Relaxed point defects in MgAlSiAg3O6 (P-6c2)

Each is one defect in a periodic cell, named by the atoms that it adds and removes. Nearby atoms may have rearranged, and its site needn't be the most stable one. Unless it was free, the lattice is the bulk crystal's, which may come from another functional.

One O vacancy (Ag24Al8Mg8O47Si8), relaxed in r2SCAN:
95
Lattice="-10.019 0 0 5.0095 -8.6767 0 0 0 12.2444" pbc="T T T"
Al -5.021 -5.784 0.01
Si -4.997 -2.908 -0.001
Si -0.007 -2.893 0.009
Al -7.49 -1.571 0.001
Mg -0.039 -0.004 0.04
Mg -0.023 -8.676 0.061
O -0.982 -7.075 0.939
O 4.023 -7.127 0.945
O -3.326 -5.918 0.939
O 1.657 -5.947 0.947
O -5.692 -4.281 0.949
O -0.693 -4.268 0.937
O -3.473 -2.8 0.948
O -0.871 -1.63 0.949
O 1.806 -8.606 0.962
O 1.539 -2.852 0.951
O -5.86 -1.648 0.952
Ag -8.345 -0.016 2.657
Ag 1.699 -8.656 3.075
Ag -5.82 -7.254 3.071
Ag -0.899 -7.248 3.07
Ag -3.328 -5.851 3.074
Ag 1.687 -5.821 3.064
Ag -5.816 -4.321 3.065
Ag -0.81 -4.317 3.057
Ag -3.368 -2.875 3.065
Ag 1.652 -2.865 3.08
Ag -0.793 -1.452 3.073
Ag -5.878 -1.449 3.08
O -3.173 -8.599 5.177
O 1.82 -8.608 5.176
O -0.957 -7.145 5.175
O 4.038 -7.133 5.18
O -3.358 -5.949 5.175
O 1.66 -5.947 5.167
O -5.696 -4.266 5.168
O -0.684 -4.268 5.161
O -3.472 -2.796 5.169
O 1.535 -2.795 5.185
O -5.848 -1.605 5.186
O -0.849 -1.612 5.182
Mg -4.988 -8.674 6.1
Si -2.512 -7.26 6.111
Si 2.511 -7.229 6.125
Al -5.006 -5.786 6.127
Al 0 -5.789 6.112
Mg -7.515 -4.332 6.119
Mg -2.505 -4.343 6.107
Si -5.01 -2.887 6.123
Si 0.003 -2.89 6.127
Al -7.519 -1.419 6.119
Al -2.498 -1.446 6.127
Mg -5.01 0.001 6.142
O -1.804 -8.605 7.119
O 3.201 -8.606 7.083
O -4.045 -7.131 7.095
O 0.976 -7.135 7.083
O -1.657 -5.946 7.058
O 3.351 -5.937 7.082
O -4.321 -4.265 7.077
O 0.685 -4.276 7.076
O -6.546 -2.799 7.078
O -1.54 -2.811 7.079
O -4.152 -1.61 7.088
O 0.844 -1.611 7.097
Ag -1.677 -5.813 9.125
Ag 3.317 -8.659 9.18
Ag -4.152 -7.237 9.203
Ag 0.856 -7.228 9.182
Ag 3.331 -5.816 9.173
Ag -4.195 -4.322 9.173
Ag 0.814 -4.316 9.169
Ag -6.654 -2.888 9.162
Ag -1.639 -2.881 9.17
Ag -4.185 -1.473 9.185
Ag 0.832 -1.462 9.208
Ag -1.694 -8.672 9.27
O -1.64 -5.901 11.228
O 3.183 -8.608 11.291
O 0.947 -7.146 11.292
O 3.353 -5.956 11.272
O -4.313 -4.28 11.282
O 0.696 -4.254 11.273
O -6.539 -2.83 11.268
O -1.53 -2.785 11.268
O -4.182 -1.599 11.292
O -4.021 -7.172 11.359
O 0.868 -1.567 11.352
O -1.958 -8.607 11.515
Si 2.495 -7.235 12.242
Si -2.453 -7.069 12.179
Al 0.029 -5.757 12.238
Mg 2.512 -4.369 12.233
Mg -2.498 -4.292 12.231
Al -2.517 -1.441 12.241
